Relaxed structures: Pm-3m ZrRh3(111) on P63mc AlN(11-20)

2 cells of ZrRh3(111) on 2 of AlN(11-20), with [10-1] along [1-100]; the film is strained by +3.5% and −3.1% in the plane and +0.2% along its normal. The learned potential PET-MAD placed the film on the substrate, for up to three pairs of terminations. DFT then relaxed up to 6 Å on each side of the interface, with the rest of the substrate held and the rest of the film rigid, and the same atoms of each slab alone.

The interface (48 Al, 48 N, 36 Rh and 12 Zr atoms), relaxed in r2SCAN+rVV10:
144
Lattice="0 5.3721 0 -9.9436 0 0 0 0 44.8" pbc="T T F"
N -6.837 0.896 7.236
N -1.865 0.896 7.236
N -9.321 4.478 7.237
N -4.349 4.478 7.237
Al -5.074 0.734 7.408
Al -0.103 0.734 7.408
Al -7.559 4.64 7.404
Al -2.587 4.64 7.404
Al -7.456 1.804 8.72
Al -2.484 1.804 8.72
Al -4.971 3.568 8.719
Al 0.001 3.568 8.719
N -9.352 1.79 8.757
N -4.381 1.79 8.757
N -6.867 3.582 8.755
N -1.895 3.582 8.755
N -6.881 0.905 10.312
Al -4.981 0.891 10.332
N -1.909 0.905 10.312
Al -0.009 0.891 10.332
N -9.366 4.468 10.312
Al -7.466 4.482 10.331
N -4.394 4.468 10.312
Al -2.494 4.482 10.331
N -9.361 1.79 11.865
Al -7.466 1.794 11.867
N -4.389 1.79 11.865
Al -2.494 1.794 11.867
N -6.876 3.582 11.864
Al -4.98 3.579 11.866
N -1.904 3.582 11.864
Al -0.009 3.579 11.866
N -6.878 0.895 13.413
Al -4.98 0.895 13.413
N -1.906 0.895 13.413
Al -0.008 0.895 13.413
N -9.364 4.477 13.413
Al -7.466 4.477 13.413
N -4.392 4.477 13.413
Al -2.494 4.477 13.413
N -9.364 1.791 14.964
Al -7.466 1.791 14.964
N -4.392 1.791 14.964
Al -2.494 1.791 14.964
N -6.878 3.581 14.964
Al -4.98 3.581 14.964
N -1.906 3.581 14.964
Al -0.008 3.581 14.964
N -6.878 0.895 16.515
Al -4.98 0.895 16.515
N -1.906 0.895 16.515
Al -0.008 0.895 16.515
N -9.364 4.477 16.515
Al -7.466 4.477 16.515
N -4.392 4.477 16.515
Al -2.494 4.477 16.515
N -9.364 1.791 18.066
Al -7.466 1.791 18.066
N -4.392 1.791 18.066
Al -2.494 1.791 18.066
N -6.878 3.581 18.066
Al -4.98 3.581 18.066
N -1.906 3.581 18.066
Al -0.008 3.581 18.066
N -6.873 0.906 19.62
Al -4.976 0.892 19.615
N -1.903 0.881 19.608
Al -0.007 0.892 19.613
N -9.358 4.476 19.615
Al -7.461 4.486 19.626
N -4.391 4.471 19.621
Al -2.492 4.463 19.628
N -9.356 1.793 21.152
Al -7.464 1.823 21.159
N -4.386 1.783 21.158
Al -2.492 1.761 21.16
N -1.899 3.549 21.174
N -6.873 3.617 21.2
Al -4.971 3.575 21.179
Al -0.002 3.577 21.164
N -1.882 0.814 22.68
Al -4.97 0.881 22.715
Al -0.005 0.892 22.711
N -6.852 0.955 22.723
N -9.343 4.502 22.701
N -4.362 4.479 22.721
Al -2.477 4.407 22.761
Al -7.461 4.558 22.757
N -4.345 1.827 24.148
N -9.295 1.867 24.123
Al -2.514 1.666 24.195
Al -7.48 1.99 24.156
Al -9.933 3.588 24.218
N -1.86 3.461 24.279
Al -4.942 3.574 24.257
N -6.807 3.752 24.309
Rh -9.193 1.522 26.226
Rh -1.7 0.346 26.313
Rh -4.232 1.66 26.275
Zr -6.67 0.11 26.405
Rh -6.637 2.841 26.351
Zr -1.748 3.05 26.477
Rh -9.214 4.305 26.468
Rh -4.174 4.38 26.463
Rh -8.235 0.262 28.629
Zr -3.245 0.284 28.634
Rh -5.78 1.562 28.581
Rh -0.777 1.603 28.596
Zr -8.247 2.912 28.564
Rh -3.329 2.93 28.643
Rh -5.775 4.265 28.624
Rh -0.787 4.287 28.666
Zr -9.859 0.247 30.904
Rh -4.885 0.246 30.88
Rh -7.373 1.591 30.87
Rh -2.401 1.595 30.873
Rh -9.859 2.922 30.87
Zr -4.901 2.926 30.9
Rh -7.373 4.265 30.871
Rh -2.405 4.287 30.882
Zr -6.506 0.249 33.134
Rh -1.535 0.249 33.134
Rh -8.992 1.591 33.133
Rh -4.02 1.592 33.135
Rh -6.507 2.935 33.134
Zr -1.535 2.935 33.134
Rh -8.992 4.278 33.135
Rh -4.021 4.277 33.133
Rh -8.127 0.249 35.39
Zr -3.146 0.25 35.394
Rh -5.625 1.593 35.392
Rh -0.653 1.59 35.392
Zr -8.118 2.936 35.394
Rh -3.155 2.935 35.39
Rh -5.624 4.276 35.392
Rh -0.653 4.279 35.392
Zr -9.72 0.247 37.568
Rh -4.726 0.248 37.607
Rh -7.23 1.6 37.582
Rh -2.26 1.585 37.584
Rh -9.698 2.934 37.607
Zr -4.748 2.933 37.568
Rh -7.232 4.271 37.584
Rh -2.259 4.286 37.582

The strained slab of Pm-3m ZrRh3(111) alone (36 Rh and 12 Zr atoms), relaxed in r2SCAN+rVV10:
48
Lattice="0 5.3721 0 -9.9436 0 0 0 0 25.6" pbc="T T F"
Zr -6.597 0.226 7.248
Rh -1.655 0.226 7.19
Rh -9.091 1.57 7.21
Rh -4.121 1.569 7.21
Rh -6.627 2.912 7.19
Zr -1.626 2.911 7.248
Rh -9.093 4.255 7.21
Rh -4.12 4.255 7.21
Rh -8.195 0.227 9.411
Zr -3.245 0.227 9.407
Rh -5.732 1.565 9.411
Rh -0.76 1.574 9.411
Zr -8.217 2.913 9.407
Rh -3.224 2.913 9.411
Rh -5.732 4.26 9.411
Rh -0.76 4.251 9.411
Zr -9.823 0.227 11.698
Rh -4.858 0.226 11.665
Rh -7.337 1.571 11.665
Rh -2.365 1.568 11.665
Rh -9.83 2.913 11.665
Zr -4.851 2.913 11.698
Rh -7.337 4.254 11.665
Rh -2.365 4.257 11.665
Zr -6.475 0.226 13.926
Rh -1.504 0.227 13.926
Rh -8.961 1.569 13.926
Rh -3.989 1.569 13.927
Rh -6.476 2.913 13.926
Zr -1.504 2.912 13.926
Rh -8.96 4.255 13.927
Rh -3.989 4.255 13.926
Rh -8.095 0.227 16.183
Zr -3.115 0.228 16.186
Rh -5.594 1.57 16.184
Rh -0.621 1.568 16.185
Zr -8.087 2.914 16.186
Rh -3.124 2.913 16.183
Rh -5.593 4.254 16.185
Rh -0.622 4.256 16.184
Zr -9.688 0.225 18.361
Rh -4.695 0.225 18.4
Rh -7.199 1.577 18.375
Rh -2.229 1.563 18.376
Rh -9.666 2.911 18.4
Zr -4.717 2.911 18.361
Rh -7.201 4.249 18.376
Rh -2.227 4.263 18.375
